Relaxed surfaces of Zn3GaLiO5 (Pna21)

Miller indices refer to the conventional cell with roughly a = 5.5 Å, b = 16.1 Å, c = 5.1 Å. A slab's termination, or an adsorbate's site, needn't be the most stable one. Unless it was free, the lattice is the bulk crystal's, which may come from another functional.

A (120) slab with OH added as an adsorbate (8 Ga, 1 H, 8 Li, 41 O and 24 Zn atoms, net moment 1 μB), relaxed in r2SCAN with the first 48 atoms held:
82
Lattice="5.1381 0 0 0 19.4558 0 0 0 22.8818" pbc="T T F"
O 1.918 17.264 5.81
Li 2.593 18.968 5.823
O 4.408 19.195 5.905
Zn 0.128 17.533 6.045
Li 2.564 13.555 6.313
O 4.399 13.703 6.362
O 1.929 11.739 6.48
Zn 0.11 12.081 6.641
O 4.59 8.234 6.676
Zn 2.755 8.118 6.944
O 2.015 6.349 6.978
Zn 0.143 6.572 7.115
Ga 5.105 0.753 7.202
O 1.826 0.766 7.261
O 4.529 2.512 7.267
Zn 2.481 16.514 7.446
Zn 2.663 2.42 7.488
O 4.488 16.484 7.581
O 1.788 14.673 7.746
Ga 5.071 14.71 7.714
Ga 2.567 11.116 8.045
O 4.414 11.052 8.085
O 1.993 9.294 8.267
Zn 5.13 9.274 8.282
Ga 2.627 5.514 8.513
O 4.479 5.483 8.471
O 2.002 3.784 8.649
Zn 0.034 3.654 8.681
O 4.536 0.02 8.881
Zn 2.527 19.324 8.972
O 1.936 17.528 9.074
Zn 5.136 17.538 9.138
Zn 2.505 13.938 9.41
O 4.481 14.032 9.357
O 1.927 12.022 9.525
Li 5.085 12.155 9.657
O 4.574 8.38 9.937
O 2.011 6.499 9.953
Li 0.027 6.569 10.026
Zn 2.624 8.396 9.973
Zn 0.055 1.055 10.409
O 2.005 1.071 10.445
Li 2.596 2.882 10.356
O 4.58 2.952 10.429
Li 2.516 16.752 10.725
O 4.496 16.885 10.857
O 1.912 14.875 11.025
Zn 5.074 14.969 10.971
Zn 2.58 11.362 11.233
O 4.522 11.359 11.316
Zn 5.112 9.538 11.425
O 1.988 9.459 11.498
Zn 2.565 5.728 11.709
O 4.539 5.66 11.747
Ga 0.026 3.922 11.9
O 1.87 3.926 11.854
O 4.548 0.157 12.106
Zn 2.549 0.282 12.146
Ga 5.137 17.823 12.33
O 1.847 17.904 12.29
O 4.371 14.213 12.635
Ga 2.514 14.217 12.668
O 1.936 12.435 12.801
Zn 5.069 12.382 12.905
Zn 0.09 6.95 12.959
O 1.965 6.968 13.064
O 4.426 8.665 13.136
Ga 2.564 8.685 13.163
Zn 0.143 1.381 13.418
O 4.421 3.056 13.365
Zn 2.531 3.163 13.623
O 1.971 1.302 13.69
Zn 2.669 16.87 13.717
O 4.501 17.153 13.88
O 1.849 15.223 14.016
Li 0.008 15.373 14.052
Zn 2.699 11.377 14.306
O 1.879 9.717 14.467
Li 0.054 9.877 14.549
O 4.504 11.609 14.535
O 1.495 4.328 14.669
H 1.029 3.91 15.4

A (120) slab with OH added as an adsorbate (8 Ga, 1 H, 8 Li, 41 O and 24 Zn atoms, net moment 1 μB), relaxed in r2SCAN with the first 48 atoms held:
82
Lattice="5.1381 0 0 0 19.4558 0 0 0 22.8818" pbc="T T F"
O 1.918 17.264 5.81
Li 2.593 18.968 5.823
O 4.408 19.195 5.905
Zn 0.128 17.533 6.045
Li 2.564 13.555 6.313
O 4.399 13.703 6.362
O 1.929 11.739 6.48
Zn 0.11 12.081 6.641
O 4.59 8.234 6.676
Zn 2.755 8.118 6.944
O 2.015 6.349 6.978
Zn 0.143 6.572 7.115
Ga 5.105 0.753 7.202
O 1.826 0.766 7.261
O 4.529 2.512 7.267
Zn 2.481 16.514 7.446
Zn 2.663 2.42 7.488
O 4.488 16.484 7.581
O 1.788 14.673 7.746
Ga 5.071 14.71 7.714
Ga 2.567 11.116 8.045
O 4.414 11.052 8.085
O 1.993 9.294 8.267
Zn 5.13 9.274 8.282
Ga 2.627 5.514 8.513
O 4.479 5.483 8.471
O 2.002 3.784 8.649
Zn 0.034 3.654 8.681
O 4.536 0.02 8.881
Zn 2.527 19.324 8.972
O 1.936 17.528 9.074
Zn 5.136 17.538 9.138
Zn 2.505 13.938 9.41
O 4.481 14.032 9.357
O 1.927 12.022 9.525
Li 5.085 12.155 9.657
O 4.574 8.38 9.937
O 2.011 6.499 9.953
Li 0.027 6.569 10.026
Zn 2.624 8.396 9.973
Zn 0.055 1.055 10.409
O 2.005 1.071 10.445
Li 2.596 2.882 10.356
O 4.58 2.952 10.429
Li 2.516 16.752 10.725
O 4.496 16.885 10.857
O 1.912 14.875 11.025
Zn 5.074 14.969 10.971
Zn 2.523 11.272 11.223
O 4.472 11.246 11.343
O 1.892 9.396 11.516
Zn 5.001 9.368 11.549
O 4.507 5.657 11.587
Zn 2.529 5.811 11.726
Ga 0.08 3.978 11.822
O 1.925 3.967 11.87
O 4.629 0.192 12.152
Zn 2.637 0.381 12.174
Ga 0.033 17.844 12.324
O 1.886 17.985 12.317
O 4.363 14.164 12.615
Ga 2.505 14.182 12.658
O 1.882 12.406 12.77
Zn 5.026 12.325 12.871
O 1.6 6.884 13.118
O 4.198 8.479 13.178
Ga 2.334 8.556 13.193
Zn 4.811 6.571 13.323
Zn 0.37 1.436 13.379
O 4.727 3.113 13.363
Zn 2.847 3.446 13.566
O 2.209 1.571 13.67
Zn 2.689 16.861 13.683
O 4.526 17.121 13.847
O 1.86 15.216 13.991
Li 0.017 15.353 14.025
O 3.47 5.297 14.247
H 2.68 5.863 14.296
Zn 2.555 11.266 14.257
O 4.367 11.519 14.443
O 1.675 9.661 14.469
Li 4.984 9.734 14.518

A (120) slab (8 Ga, 8 Li, 40 O and 24 Zn atoms), relaxed in r2SCAN with the first 48 atoms held:
80
Lattice="5.1381 0 0 0 19.4558 0 0 0 22.8818" pbc="T T F"
O 1.918 17.264 5.81
Li 2.593 18.968 5.823
O 4.408 19.195 5.905
Zn 0.128 17.533 6.045
Li 2.564 13.555 6.313
O 4.399 13.703 6.362
O 1.929 11.739 6.48
Zn 0.11 12.081 6.641
O 4.59 8.234 6.676
Zn 2.755 8.118 6.944
O 2.015 6.349 6.978
Zn 0.143 6.572 7.115
Ga 5.105 0.753 7.202
O 1.826 0.766 7.261
O 4.529 2.512 7.267
Zn 2.481 16.514 7.446
Zn 2.663 2.42 7.488
O 4.488 16.484 7.581
O 1.788 14.673 7.746
Ga 5.071 14.71 7.714
Ga 2.567 11.116 8.045
O 4.414 11.052 8.085
O 1.993 9.294 8.267
Zn 5.13 9.274 8.282
Ga 2.627 5.514 8.513
O 4.479 5.483 8.471
O 2.002 3.784 8.649
Zn 0.034 3.654 8.681
O 4.536 0.02 8.881
Zn 2.527 19.324 8.972
O 1.936 17.528 9.074
Zn 5.136 17.538 9.138
Zn 2.505 13.938 9.41
O 4.481 14.032 9.357
O 1.927 12.022 9.525
Li 5.085 12.155 9.657
O 4.574 8.38 9.937
O 2.011 6.499 9.953
Li 0.027 6.569 10.026
Zn 2.624 8.396 9.973
Zn 0.055 1.055 10.409
O 2.005 1.071 10.445
Li 2.596 2.882 10.356
O 4.58 2.952 10.429
Li 2.516 16.752 10.725
O 4.496 16.885 10.857
O 1.912 14.875 11.025
Zn 5.074 14.969 10.971
Zn 2.566 11.367 11.244
O 4.504 11.377 11.307
Zn 5.094 9.58 11.414
O 1.966 9.428 11.503
O 4.569 5.668 11.731
Zn 2.6 5.797 11.701
Ga 0.055 3.937 11.87
O 1.907 3.967 11.91
Zn 2.559 0.179 12.101
O 4.56 0.157 12.114
Ga 5.135 17.791 12.337
O 1.843 17.856 12.298
O 4.357 14.233 12.636
Ga 2.5 14.197 12.668
O 1.916 12.423 12.8
Zn 0.091 7.028 12.897
Zn 5.047 12.391 12.937
O 1.958 6.937 13.117
O 4.392 8.682 13.125
Ga 2.532 8.697 13.184
Zn 2.709 2.88 13.267
Zn 0.183 1.334 13.437
O 4.58 3.103 13.404
O 2.017 1.217 13.706
Zn 2.677 16.826 13.741
O 4.497 17.167 13.901
O 1.828 15.203 14.019
Li 5.131 15.351 14.066
Zn 2.693 11.372 14.335
O 1.835 9.71 14.48
Li 0.02 9.937 14.565
O 4.483 11.641 14.572

A (120) slab with OH added as an adsorbate (8 Ga, 1 H, 8 Li, 41 O and 24 Zn atoms, net moment 1 μB), relaxed in HSE06+D4 with the first 48 atoms held:
82
Lattice="5.1381 0 0 0 19.4558 0 0 0 22.8818" pbc="T T F"
O 1.918 17.264 5.81
Li 2.593 18.968 5.823
O 4.408 19.195 5.905
Zn 0.128 17.533 6.045
Li 2.564 13.555 6.313
O 4.399 13.703 6.362
O 1.929 11.739 6.48
Zn 0.11 12.081 6.641
O 4.59 8.234 6.676
Zn 2.755 8.118 6.944
O 2.015 6.349 6.978
Zn 0.143 6.572 7.115
Ga 5.105 0.753 7.202
O 1.826 0.766 7.261
O 4.529 2.512 7.267
Zn 2.481 16.514 7.446
Zn 2.663 2.42 7.488
O 4.488 16.484 7.581
O 1.788 14.673 7.746
Ga 5.071 14.71 7.714
Ga 2.567 11.116 8.045
O 4.414 11.052 8.085
O 1.993 9.294 8.267
Zn 5.13 9.274 8.282
Ga 2.627 5.514 8.513
O 4.479 5.483 8.471
O 2.002 3.784 8.649
Zn 0.034 3.654 8.681
O 4.536 0.02 8.881
Zn 2.527 19.324 8.972
O 1.936 17.528 9.074
Zn 5.136 17.538 9.138
Zn 2.505 13.938 9.41
O 4.481 14.032 9.357
O 1.927 12.022 9.525
Li 5.085 12.155 9.657
O 4.574 8.38 9.937
O 2.011 6.499 9.953
Li 0.027 6.569 10.026
Zn 2.624 8.396 9.973
Zn 0.055 1.055 10.409
O 2.005 1.071 10.445
Li 2.596 2.882 10.356
O 4.58 2.952 10.429
Li 2.516 16.752 10.725
O 4.496 16.885 10.857
O 1.912 14.875 11.025
Zn 5.074 14.969 10.971
Zn 2.584 11.366 11.222
O 4.522 11.366 11.3
Zn 5.114 9.555 11.403
O 1.988 9.459 11.491
Zn 2.586 5.739 11.69
O 4.558 5.659 11.728
Ga 0.043 3.925 11.874
O 1.887 3.937 11.862
O 4.554 0.154 12.101
Zn 2.551 0.256 12.125
Ga 0.002 17.818 12.315
O 1.845 17.887 12.281
O 4.368 14.222 12.634
Ga 2.516 14.219 12.658
O 1.943 12.439 12.791
Zn 0.096 6.972 12.92
Zn 5.075 12.398 12.88
O 1.969 6.967 13.048
Ga 2.564 8.687 13.146
O 4.421 8.668 13.11
Zn 0.151 1.359 13.415
O 4.502 3.094 13.388
Zn 2.58 3.106 13.553
O 1.984 1.284 13.677
Zn 2.671 16.87 13.713
O 4.505 17.153 13.866
O 1.849 15.221 14.004
Li 0.02 15.387 14.014
Zn 2.683 11.381 14.297
O 1.873 9.71 14.447
Li 0.059 9.881 14.494
O 4.499 11.589 14.499
O 1.543 4.266 14.731
H 0.912 3.803 15.293

A (120) slab with OH added as an adsorbate (8 Ga, 1 H, 8 Li, 41 O and 24 Zn atoms, net moment 1 μB), relaxed in HSE06+D4 with the first 48 atoms held:
82
Lattice="5.1381 0 0 0 19.4558 0 0 0 22.8818" pbc="T T F"
O 1.918 17.264 5.81
Li 2.593 18.968 5.823
O 4.408 19.195 5.905
Zn 0.128 17.533 6.045
Li 2.564 13.555 6.313
O 4.399 13.703 6.362
O 1.929 11.739 6.48
Zn 0.11 12.081 6.641
O 4.59 8.234 6.676
Zn 2.755 8.118 6.944
O 2.015 6.349 6.978
Zn 0.143 6.572 7.115
Ga 5.105 0.753 7.202
O 1.826 0.766 7.261
O 4.529 2.512 7.267
Zn 2.481 16.514 7.446
Zn 2.663 2.42 7.488
O 4.488 16.484 7.581
O 1.788 14.673 7.746
Ga 5.071 14.71 7.714
Ga 2.567 11.116 8.045
O 4.414 11.052 8.085
O 1.993 9.294 8.267
Zn 5.13 9.274 8.282
Ga 2.627 5.514 8.513
O 4.479 5.483 8.471
O 2.002 3.784 8.649
Zn 0.034 3.654 8.681
O 4.536 0.02 8.881
Zn 2.527 19.324 8.972
O 1.936 17.528 9.074
Zn 5.136 17.538 9.138
Zn 2.505 13.938 9.41
O 4.481 14.032 9.357
O 1.927 12.022 9.525
Li 5.085 12.155 9.657
O 4.574 8.38 9.937
O 2.011 6.499 9.953
Li 0.027 6.569 10.026
Zn 2.624 8.396 9.973
Zn 0.055 1.055 10.409
O 2.005 1.071 10.445
Li 2.596 2.882 10.356
O 4.58 2.952 10.429
Li 2.516 16.752 10.725
O 4.496 16.885 10.857
O 1.912 14.875 11.025
Zn 5.074 14.969 10.971
Zn 2.537 11.255 11.179
O 4.478 11.215 11.382
Zn 5.035 9.31 11.545
O 1.919 9.409 11.544
O 4.526 5.661 11.575
Zn 2.551 5.767 11.713
Ga 0.085 3.968 11.809
O 1.924 3.957 11.858
O 4.626 0.189 12.145
Zn 2.628 0.382 12.169
Ga 0.028 17.863 12.304
O 1.876 17.954 12.3
O 4.377 14.18 12.64
Zn 5.084 12.404 12.737
Ga 2.522 14.24 12.652
O 1.927 12.436 12.766
O 1.61 6.885 13.089
Ga 2.381 8.509 13.181
O 4.234 8.476 13.184
O 4.717 3.121 13.344
Zn 4.836 6.505 13.337
Zn 0.35 1.436 13.41
Zn 2.833 3.349 13.537
O 2.182 1.494 13.7
Zn 2.682 16.913 13.693
O 4.529 17.115 13.827
O 1.887 15.219 14.013
Li 0.059 15.418 13.998
Zn 2.496 11.237 14.142
O 3.509 5.343 14.264
H 2.721 5.896 14.333
O 4.424 11.382 14.286
Li 5.072 9.53 14.512
O 1.753 9.612 14.502

A (120) slab (8 Ga, 8 Li, 40 O and 24 Zn atoms), relaxed in HSE06+D4 with the first 48 atoms held:
80
Lattice="5.1381 0 0 0 19.4558 0 0 0 22.8818" pbc="T T F"
O 1.918 17.264 5.81
Li 2.593 18.968 5.823
O 4.408 19.195 5.905
Zn 0.128 17.533 6.045
Li 2.564 13.555 6.313
O 4.399 13.703 6.362
O 1.929 11.739 6.48
Zn 0.11 12.081 6.641
O 4.59 8.234 6.676
Zn 2.755 8.118 6.944
O 2.015 6.349 6.978
Zn 0.143 6.572 7.115
Ga 5.105 0.753 7.202
O 1.826 0.766 7.261
O 4.529 2.512 7.267
Zn 2.481 16.514 7.446
Zn 2.663 2.42 7.488
O 4.488 16.484 7.581
O 1.788 14.673 7.746
Ga 5.071 14.71 7.714
Ga 2.567 11.116 8.045
O 4.414 11.052 8.085
O 1.993 9.294 8.267
Zn 5.13 9.274 8.282
Ga 2.627 5.514 8.513
O 4.479 5.483 8.471
O 2.002 3.784 8.649
Zn 0.034 3.654 8.681
O 4.536 0.02 8.881
Zn 2.527 19.324 8.972
O 1.936 17.528 9.074
Zn 5.136 17.538 9.138
Zn 2.505 13.938 9.41
O 4.481 14.032 9.357
O 1.927 12.022 9.525
Li 5.085 12.155 9.657
O 4.574 8.38 9.937
O 2.011 6.499 9.953
Li 0.027 6.569 10.026
Zn 2.624 8.396 9.973
Zn 0.055 1.055 10.409
O 2.005 1.071 10.445
Li 2.596 2.882 10.356
O 4.58 2.952 10.429
Li 2.516 16.752 10.725
O 4.496 16.885 10.857
O 1.912 14.875 11.025
Zn 5.074 14.969 10.971
Zn 2.573 11.37 11.236
O 4.507 11.381 11.294
Zn 5.1 9.589 11.399
O 1.97 9.435 11.494
O 4.574 5.668 11.724
Zn 2.606 5.792 11.692
Ga 0.059 3.942 11.855
O 1.906 3.966 11.898
Zn 2.565 0.171 12.089
O 4.568 0.153 12.111
Ga 0.004 17.79 12.323
O 1.845 17.853 12.284
O 4.356 14.234 12.63
Ga 2.505 14.196 12.657
O 1.927 12.426 12.791
Zn 0.094 7.028 12.891
Zn 5.056 12.395 12.918
O 1.962 6.947 13.094
O 4.396 8.683 13.102
Ga 2.541 8.701 13.164
Zn 2.709 2.889 13.261
Zn 0.181 1.328 13.439
O 4.584 3.1 13.381
O 2.018 1.223 13.683
Zn 2.677 16.833 13.734
O 4.502 17.162 13.881
O 1.836 15.205 14.002
Li 0.008 15.358 14.036
Zn 2.696 11.384 14.337
O 1.846 9.715 14.455
Li 0.037 9.942 14.525
O 4.492 11.632 14.547
